Relaxed structures from a DFT study of an adlayer of atomic Cl on Al/Rh-terminated RhAl(110)

They can include metastable forms and reference structures, such as a clean host or a free molecule. Learned potentials proposed many of the starting structures, and made any amorphous part.

A slab (Al32Cl10Rh32), relaxed in rev-vdW-DF2 with the first 32 atoms held:
74
Lattice="10.3569 0 0 -3.4523 9.7646 0 0 0 22.5" pbc="T T F"
Rh 0.863 1.221 6
Al 3.452 1.221 6
Rh 6.042 1.221 6
Al 8.631 1.221 6
Al 0 3.662 6
Rh 2.589 3.662 6
Al 5.178 3.662 6
Rh 7.768 3.662 6
Rh -0.863 6.103 6
Al 1.726 6.103 6
Rh 4.315 6.103 6
Al 6.905 6.103 6
Al -1.726 8.544 6
Rh 0.863 8.544 6
Al 3.452 8.544 6
Rh 6.042 8.544 6
Al 0 0 8.114
Rh 2.589 0 8.114
Al 5.178 0 8.114
Rh 7.768 0 8.114
Rh -0.863 2.441 8.114
Al 1.726 2.441 8.114
Rh 4.315 2.441 8.114
Al 6.905 2.441 8.114
Al -1.726 4.882 8.114
Rh 0.863 4.882 8.114
Al 3.452 4.882 8.114
Rh 6.042 4.882 8.114
Rh -2.589 7.324 8.114
Al 0 7.324 8.114
Rh 2.589 7.324 8.114
Al 5.179 7.324 8.114
Rh 0.873 1.202 10.189
Rh 6.016 1.23 10.199
Al 8.636 1.228 10.19
Al 0.024 3.643 10.216
Rh 2.606 3.665 10.18
Al 5.164 3.65 10.24
Rh 7.744 3.671 10.214
Rh -0.881 6.125 10.216
Al 1.712 6.101 10.191
Rh 4.338 6.087 10.21
Al 6.907 6.1 10.246
Al 3.455 8.54 10.179
Rh 6.07 8.523 10.211
Rh 0.843 8.565 10.2
Al 3.418 1.244 10.285
Al -1.714 8.558 10.251
Rh 2.632 7.289 12.129
Rh 4.381 9.711 12.124
Rh 9.437 2.481 12.159
Rh 0.79 4.923 12.152
Rh 4.326 2.447 12.288
Rh 6.045 4.862 12.262
Rh -2.587 7.326 12.268
Rh -0.826 9.726 12.312
Al 0.057 0.104 12.422
Al 6.902 2.35 12.45
Al 3.356 4.812 12.434
Al 1.758 9.756 12.445
Al -1.718 4.875 12.471
Al 5.15 7.317 12.476
Al 0.084 7.337 12.585
Al 2.311 2.013 13.892
Cl 6.418 8.371 14.246
Cl 6.774 0.532 14.271
Cl 7.343 3.76 14.287
Cl 4.672 5.75 14.251
Cl -1.326 6.395 14.32
Cl -0.026 1.788 14.37
Cl 1.723 4.271 14.354
Cl 1.647 7.604 14.377
Cl 4.311 2.553 14.81
Cl -0.939 9.699 14.815

A slab (Al32Cl10Rh32), relaxed in rev-vdW-DF2 with the first 32 atoms held:
74
Lattice="10.3569 0 0 -3.4523 9.7646 0 0 0 22.5" pbc="T T F"
Rh 0.863 1.221 6
Al 3.452 1.221 6
Rh 6.042 1.221 6
Al 8.631 1.221 6
Al 0 3.662 6
Rh 2.589 3.662 6
Al 5.178 3.662 6
Rh 7.768 3.662 6
Rh -0.863 6.103 6
Al 1.726 6.103 6
Rh 4.315 6.103 6
Al 6.905 6.103 6
Al -1.726 8.544 6
Rh 0.863 8.544 6
Al 3.452 8.544 6
Rh 6.042 8.544 6
Al 0 0 8.114
Rh 2.589 0 8.114
Al 5.178 0 8.114
Rh 7.768 0 8.114
Rh -0.863 2.441 8.114
Al 1.726 2.441 8.114
Rh 4.315 2.441 8.114
Al 6.905 2.441 8.114
Al -1.726 4.882 8.114
Rh 0.863 4.882 8.114
Al 3.452 4.882 8.114
Rh 6.042 4.882 8.114
Rh -2.589 7.324 8.114
Al 0 7.324 8.114
Rh 2.589 7.324 8.114
Al 5.179 7.324 8.114
Rh 0.854 1.23 10.159
Al 3.427 1.253 10.212
Al 0.028 3.648 10.235
Al 5.173 3.642 10.212
Rh 2.598 3.692 10.17
Rh 7.784 3.651 10.209
Rh -0.842 6.084 10.202
Al 1.72 6.103 10.221
Rh 4.306 6.109 10.188
Al 6.915 6.096 10.201
Al 3.457 8.545 10.227
Rh 6.024 8.542 10.229
Al -1.741 8.556 10.213
Rh 0.85 8.555 10.214
Rh 6.058 1.198 10.26
Al 8.649 1.209 10.255
Rh 6.126 4.796 12.146
Rh 2.421 0.139 12.164
Rh -0.707 2.358 12.21
Rh 4.22 2.461 12.209
Rh 0.825 4.89 12.234
Rh 2.596 7.324 12.206
Rh 7.733 7.346 12.169
Rh 4.354 9.718 12.272
Al 3.432 4.894 12.439
Al 5.167 7.198 12.45
Al 0.002 7.308 12.439
Al 6.931 2.449 12.481
Al 1.605 9.734 12.467
Al -1.708 4.879 12.628
Al 0.036 0.02 12.834
Al 1.709 2.316 13.532
Cl 6.417 0.791 14.198
Cl -0.009 8.923 14.175
Cl 8.455 3.137 14.297
Cl 4.985 5.282 14.252
Cl 5.518 8.54 14.323
Cl -1.965 6.402 14.398
Cl 3.717 2.363 14.633
Cl 1.171 4.288 14.569
Cl 2.54 7.269 14.575
Cl 0.686 0.967 15.073

A slab (Al32Cl10Rh32), relaxed in rev-vdW-DF2 with the first 32 atoms held:
74
Lattice="10.3569 0 0 -3.4523 9.7646 0 0 0 22.5" pbc="T T F"
Rh 0.863 1.221 6
Al 3.452 1.221 6
Rh 6.042 1.221 6
Al 8.631 1.221 6
Al 0 3.662 6
Rh 2.589 3.662 6
Al 5.178 3.662 6
Rh 7.768 3.662 6
Rh -0.863 6.103 6
Al 1.726 6.103 6
Rh 4.315 6.103 6
Al 6.905 6.103 6
Al -1.726 8.544 6
Rh 0.863 8.544 6
Al 3.452 8.544 6
Rh 6.042 8.544 6
Al 0 0 8.114
Rh 2.589 0 8.114
Al 5.178 0 8.114
Rh 7.768 0 8.114
Rh -0.863 2.441 8.114
Al 1.726 2.441 8.114
Rh 4.315 2.441 8.114
Al 6.905 2.441 8.114
Al -1.726 4.882 8.114
Rh 0.863 4.882 8.114
Al 3.452 4.882 8.114
Rh 6.042 4.882 8.114
Rh -2.589 7.324 8.114
Al 0 7.324 8.114
Rh 2.589 7.324 8.114
Al 5.179 7.324 8.114
Rh 0.867 1.23 10.228
Al 3.442 1.232 10.222
Rh 6.054 1.194 10.24
Al 8.631 1.215 10.22
Al -0.018 3.671 10.204
Rh 2.584 3.678 10.213
Al 5.17 3.65 10.213
Rh 7.756 3.659 10.161
Rh -0.852 6.106 10.161
Al 1.734 6.114 10.213
Rh 4.32 6.087 10.213
Al 6.922 6.094 10.204
Al -1.726 8.55 10.219
Al 3.462 8.532 10.223
Rh 6.036 8.535 10.229
Rh 0.852 8.569 10.238
Rh 2.523 0.048 12.235
Rh 4.255 2.455 12.21
Rh 9.472 2.464 12.176
Rh 6.181 4.793 12.169
Rh 0.721 4.972 12.169
Rh -2.568 7.302 12.175
Rh 2.647 7.311 12.211
Rh 4.38 9.718 12.24
Al 6.889 2.449 12.438
Al 0.015 7.319 12.44
Al 0.001 0.001 12.461
Al 5.176 0 12.527
Al 1.717 2.573 12.538
Al 5.187 7.192 12.53
Al 3.451 4.883 12.66
Al -1.727 4.884 12.93
Cl 6.674 0.884 14.205
Cl 0.223 8.885 14.207
Cl 1.128 1.1 14.286
Cl 1.738 4.364 14.298
Cl 5.162 5.403 14.296
Cl 5.763 8.669 14.278
Cl 8.854 3.241 14.533
Cl -1.957 6.529 14.533
Cl 4.112 2.381 14.594
Cl 2.786 7.386 14.595

A slab (Al32Cl11Rh32), relaxed in rev-vdW-DF2 with the first 32 atoms held:
75
Lattice="10.3569 0 0 -3.4523 9.7646 0 0 0 22.5" pbc="T T F"
Rh 0.863 1.221 6
Al 3.452 1.221 6
Rh 6.042 1.221 6
Al 8.631 1.221 6
Al 0 3.662 6
Rh 2.589 3.662 6
Al 5.178 3.662 6
Rh 7.768 3.662 6
Rh -0.863 6.103 6
Al 1.726 6.103 6
Rh 4.315 6.103 6
Al 6.905 6.103 6
Al -1.726 8.544 6
Rh 0.863 8.544 6
Al 3.452 8.544 6
Rh 6.042 8.544 6
Al 0 0 8.114
Rh 2.589 0 8.114
Al 5.178 0 8.114
Rh 7.768 0 8.114
Rh -0.863 2.441 8.114
Al 1.726 2.441 8.114
Rh 4.315 2.441 8.114
Al 6.905 2.441 8.114
Al -1.726 4.882 8.114
Rh 0.863 4.882 8.114
Al 3.452 4.882 8.114
Rh 6.042 4.882 8.114
Rh -2.589 7.324 8.114
Al 0 7.324 8.114
Rh 2.589 7.324 8.114
Al 5.179 7.324 8.114
Rh 0.895 1.208 10.23
Al 3.456 1.225 10.215
Rh 6.033 1.226 10.196
Al 8.641 1.231 10.193
Al -0.009 3.651 10.194
Rh 2.598 3.656 10.195
Al 5.176 3.657 10.215
Rh 7.737 3.674 10.23
Rh -0.885 6.119 10.213
Al 1.733 6.115 10.194
Rh 4.338 6.078 10.229
Al 6.908 6.109 10.24
Al -1.73 8.539 10.24
Al 3.446 8.531 10.194
Rh 6.064 8.528 10.213
Rh 0.841 8.569 10.23
Rh 0.788 4.936 12.127
Rh 4.391 9.711 12.127
Rh -0.863 2.44 12.208
Rh 4.315 2.441 12.194
Rh 2.591 7.324 12.208
Rh 2.592 0.004 12.255
Rh 6.039 4.877 12.255
Rh -2.589 7.324 12.271
Al 5.273 0.04 12.516
Al 10.328 0.045 12.504
Al 6.898 2.339 12.514
Al 1.733 2.544 12.514
Al -1.698 4.836 12.502
Al 3.358 4.841 12.512
Al 0.053 7.312 12.502
Al 5.127 7.336 12.504
Cl 1.466 0.936 14.182
Cl 7.163 3.947 14.183
Cl 4.784 5.629 14.181
Cl 0.391 9.015 14.183
Cl 6.866 0.636 14.264
Cl 1.765 4.244 14.263
Cl -1.22 6.352 14.325
Cl 6.403 8.288 14.327
Cl -0.864 2.442 14.63
Cl 4.315 2.44 14.585
Cl 2.588 7.323 14.63

A slab (Al32Cl11Rh32), relaxed in rev-vdW-DF2 with the first 32 atoms held:
75
Lattice="10.3569 0 0 -3.4523 9.7646 0 0 0 22.5" pbc="T T F"
Rh 0.863 1.221 6
Al 3.452 1.221 6
Rh 6.042 1.221 6
Al 8.631 1.221 6
Al 0 3.662 6
Rh 2.589 3.662 6
Al 5.178 3.662 6
Rh 7.768 3.662 6
Rh -0.863 6.103 6
Al 1.726 6.103 6
Rh 4.315 6.103 6
Al 6.905 6.103 6
Al -1.726 8.544 6
Rh 0.863 8.544 6
Al 3.452 8.544 6
Rh 6.042 8.544 6
Al 0 0 8.114
Rh 2.589 0 8.114
Al 5.178 0 8.114
Rh 7.768 0 8.114
Rh -0.863 2.441 8.114
Al 1.726 2.441 8.114
Rh 4.315 2.441 8.114
Al 6.905 2.441 8.114
Al -1.726 4.882 8.114
Rh 0.863 4.882 8.114
Al 3.452 4.882 8.114
Rh 6.042 4.882 8.114
Rh -2.589 7.324 8.114
Al 0 7.324 8.114
Rh 2.589 7.324 8.114
Al 5.179 7.324 8.114
Rh 0.872 1.197 10.189
Al 3.422 1.236 10.241
Rh 6.019 1.237 10.21
Al 8.641 1.238 10.204
Al 5.178 3.649 10.21
Rh 2.592 3.66 10.15
Rh 7.759 3.676 10.226
Al 1.718 6.1 10.226
Rh 4.354 6.091 10.199
Al 6.921 6.103 10.24
Al -1.729 8.538 10.241
Al 3.446 8.546 10.185
Rh 6.062 8.515 10.213
Rh 0.833 8.569 10.225
Al 0.029 3.632 10.255
Rh -0.866 6.104 10.263
Rh 4.387 9.716 12.129
Rh 4.268 2.468 12.211
Rh 0.939 4.806 12.248
Rh 2.613 7.366 12.2
Rh 2.562 0.005 12.257
Rh 9.499 2.415 12.255
Al 3.419 4.911 12.257
Rh 6.045 4.864 12.251
Rh 7.753 7.324 12.282
Al 10.34 0.037 12.388
Al 5.237 0.05 12.463
Al 6.922 2.367 12.459
Al -1.642 4.811 12.46
Al 0.095 7.276 12.46
Al 5.122 7.32 12.479
Al 2.065 2.791 13.496
Cl 4.655 5.491 14.119
Cl 6.729 0.748 14.215
Cl 7.164 3.99 14.182
Cl -1.259 6.398 14.24
Cl 0.397 8.995 14.163
Cl 1.373 0.789 14.264
Cl 6.302 8.196 14.296
Cl 2.733 7.457 14.615
Cl 9.38 2.304 14.651
Cl 4.019 2.46 14.696
Cl 1.379 4.468 14.765

A slab (Al32Cl11Rh32), relaxed in rev-vdW-DF2 with the first 32 atoms held:
75
Lattice="10.3569 0 0 -3.4523 9.7646 0 0 0 22.5" pbc="T T F"
Rh 0.863 1.221 6
Al 3.452 1.221 6
Rh 6.042 1.221 6
Al 8.631 1.221 6
Al 0 3.662 6
Rh 2.589 3.662 6
Al 5.178 3.662 6
Rh 7.768 3.662 6
Rh -0.863 6.103 6
Al 1.726 6.103 6
Rh 4.315 6.103 6
Al 6.905 6.103 6
Al -1.726 8.544 6
Rh 0.863 8.544 6
Al 3.452 8.544 6
Rh 6.042 8.544 6
Al 0 0 8.114
Rh 2.589 0 8.114
Al 5.178 0 8.114
Rh 7.768 0 8.114
Rh -0.863 2.441 8.114
Al 1.726 2.441 8.114
Rh 4.315 2.441 8.114
Al 6.905 2.441 8.114
Al -1.726 4.882 8.114
Rh 0.863 4.882 8.114
Al 3.452 4.882 8.114
Rh 6.042 4.882 8.114
Rh -2.589 7.324 8.114
Al 0 7.324 8.114
Rh 2.589 7.324 8.114
Al 5.179 7.324 8.114
Rh 0.838 1.235 10.215
Al 3.455 1.218 10.194
Rh 6.05 1.208 10.192
Al 8.615 1.209 10.243
Rh 7.786 3.649 10.229
Al -0.003 3.663 10.242
Rh 2.567 3.68 10.214
Al 5.191 3.674 10.204
Rh -0.845 6.089 10.23
Al 1.731 6.121 10.243
Rh 4.301 6.104 10.168
Al 6.872 6.126 10.243
Al -1.734 8.527 10.204
Rh 0.877 8.539 10.192
Rh 6.035 8.556 10.168
Al 3.481 8.523 10.27
Rh 2.538 0.032 12.15
Rh 4.267 2.478 12.15
Rh 6.068 4.861 12.202
Rh -2.561 7.304 12.202
Rh 7.695 0.052 12.251
Rh -0.843 2.422 12.269
Rh 0.887 4.868 12.269
Rh 2.515 7.373 12.251
Al 1.749 2.425 12.405
Al 3.55 5.024 12.382
Al 6.802 9.624 12.38
Al 6.844 2.432 12.481
Al 8.604 4.9 12.483
Al -0.012 7.381 12.482
Al 5.135 0.03 12.56
Cl 0.556 1.31 14.189
Cl 2.398 3.918 14.19
Cl 5.308 1.817 14.319
Cl 8.228 3.24 14.274
Cl -0.318 5.803 14.275
Cl 0.049 9.029 14.318
Cl 5.435 5.217 14.569
Cl 7.248 7.777 14.572
Cl 2.833 7.078 14.67
Cl 4.628 9.614 14.67
Al 5.041 7.419 15.198
Cl 5.125 7.358 17.305

A slab (Al32Cl12Rh32), relaxed in rev-vdW-DF2 with the first 32 atoms held:
76
Lattice="10.3569 0 0 -3.4523 9.7646 0 0 0 22.5" pbc="T T F"
Rh 0.863 1.221 6
Al 3.452 1.221 6
Rh 6.042 1.221 6
Al 8.631 1.221 6
Al 0 3.662 6
Rh 2.589 3.662 6
Al 5.178 3.662 6
Rh 7.768 3.662 6
Rh -0.863 6.103 6
Al 1.726 6.103 6
Rh 4.315 6.103 6
Al 6.905 6.103 6
Al -1.726 8.544 6
Rh 0.863 8.544 6
Al 3.452 8.544 6
Rh 6.042 8.544 6
Al 0 0 8.114
Rh 2.589 0 8.114
Al 5.178 0 8.114
Rh 7.768 0 8.114
Rh -0.863 2.441 8.114
Al 1.726 2.441 8.114
Rh 4.315 2.441 8.114
Al 6.905 2.441 8.114
Al -1.726 4.882 8.114
Rh 0.863 4.882 8.114
Al 3.452 4.882 8.114
Rh 6.042 4.882 8.114
Rh -2.589 7.324 8.114
Al 0 7.324 8.114
Rh 2.589 7.324 8.114
Al 5.179 7.324 8.114
Al 3.457 1.216 10.165
Rh 6.086 1.19 10.231
Al 8.626 1.224 10.236
Rh 0.818 1.253 10.216
Rh 7.812 3.631 10.231
Al -0.005 3.665 10.236
Rh 2.544 3.694 10.217
Al 5.183 3.658 10.165
Rh -0.819 6.072 10.231
Al 1.722 6.106 10.235
Rh 4.271 6.135 10.216
Al 6.909 6.099 10.165
Al -1.721 8.54 10.165
Rh 0.908 8.513 10.231
Al 3.448 8.547 10.235
Rh 5.997 8.576 10.217
Rh 2.586 0 12.088
Rh 4.312 2.441 12.088
Rh 6.038 4.882 12.088
Rh 7.765 7.324 12.088
Rh -0.86 2.44 12.261
Rh 0.866 4.881 12.261
Rh 2.593 7.322 12.261
Rh 4.318 9.763 12.261
Al 1.802 2.388 12.484
Al 3.528 4.829 12.483
Al 5.254 7.271 12.483
Al -3.376 9.712 12.484
Al 5.08 0.07 12.585
Al 6.804 2.512 12.59
Al 8.531 4.953 12.589
Al -0.1 7.394 12.587
Cl 0.402 1.552 14.221
Cl 2.128 3.994 14.221
Cl 3.854 6.434 14.221
Cl 5.58 8.876 14.221
Cl 6.59 0.835 14.268
Cl 3.511 1.188 14.322
Cl 8.316 3.276 14.268
Cl 5.238 3.628 14.323
Cl -0.315 5.718 14.268
Cl 6.964 6.069 14.322
Cl 1.411 8.159 14.266
Cl -1.667 8.511 14.322

A slab (Al32Cl12Rh32), relaxed in rev-vdW-DF2 with the first 32 atoms held:
76
Lattice="10.3569 0 0 -3.4523 9.7646 0 0 0 22.5" pbc="T T F"
Rh 0.863 1.221 6
Al 3.452 1.221 6
Rh 6.042 1.221 6
Al 8.631 1.221 6
Al 0 3.662 6
Rh 2.589 3.662 6
Al 5.178 3.662 6
Rh 7.768 3.662 6
Rh -0.863 6.103 6
Al 1.726 6.103 6
Rh 4.315 6.103 6
Al 6.905 6.103 6
Al -1.726 8.544 6
Rh 0.863 8.544 6
Al 3.452 8.544 6
Rh 6.042 8.544 6
Al 0 0 8.114
Rh 2.589 0 8.114
Al 5.178 0 8.114
Rh 7.768 0 8.114
Rh -0.863 2.441 8.114
Al 1.726 2.441 8.114
Rh 4.315 2.441 8.114
Al 6.905 2.441 8.114
Al -1.726 4.882 8.114
Rh 0.863 4.882 8.114
Al 3.452 4.882 8.114
Rh 6.042 4.882 8.114
Rh -2.589 7.324 8.114
Al 0 7.324 8.114
Rh 2.589 7.324 8.114
Al 5.179 7.324 8.114
Rh 0.832 1.242 10.22
Al 3.444 1.21 10.213
Rh 6.011 1.242 10.22
Al 8.623 1.21 10.213
Rh 2.62 3.64 10.221
Rh 7.798 3.64 10.22
Al 0.008 3.673 10.213
Al 5.186 3.673 10.213
Rh -0.894 6.125 10.22
Al 1.718 6.092 10.213
Rh 4.284 6.125 10.22
Al 6.897 6.092 10.213
Rh 0.894 8.522 10.22
Rh 6.072 8.522 10.22
Al -1.719 8.555 10.213
Al 3.46 8.555 10.213
Rh 2.588 0.001 12.2
Rh 7.767 0 12.2
Rh 0.863 4.883 12.2
Rh 6.041 4.882 12.2
Rh -0.863 2.441 12.25
Rh 4.316 2.441 12.251
Rh -2.589 7.323 12.251
Rh 2.59 7.323 12.251
Al 0 0 12.449
Al 5.178 0 12.449
Al 1.726 2.441 12.449
Al 6.905 2.441 12.45
Al -1.726 4.882 12.45
Al 3.453 4.882 12.448
Al 0 7.324 12.447
Al 5.178 7.323 12.449
Cl 0.325 1.6 14.184
Cl 5.503 1.601 14.184
Cl 3.127 3.28 14.182
Cl 8.307 3.279 14.182
Cl -1.401 6.482 14.183
Cl 3.778 6.484 14.184
Cl 1.402 8.164 14.183
Cl 6.58 8.162 14.182
Cl 7.769 -0.001 14.624
Cl 0.864 4.881 14.625
Cl 6.042 4.88 14.625
Cl -0.864 9.763 14.626
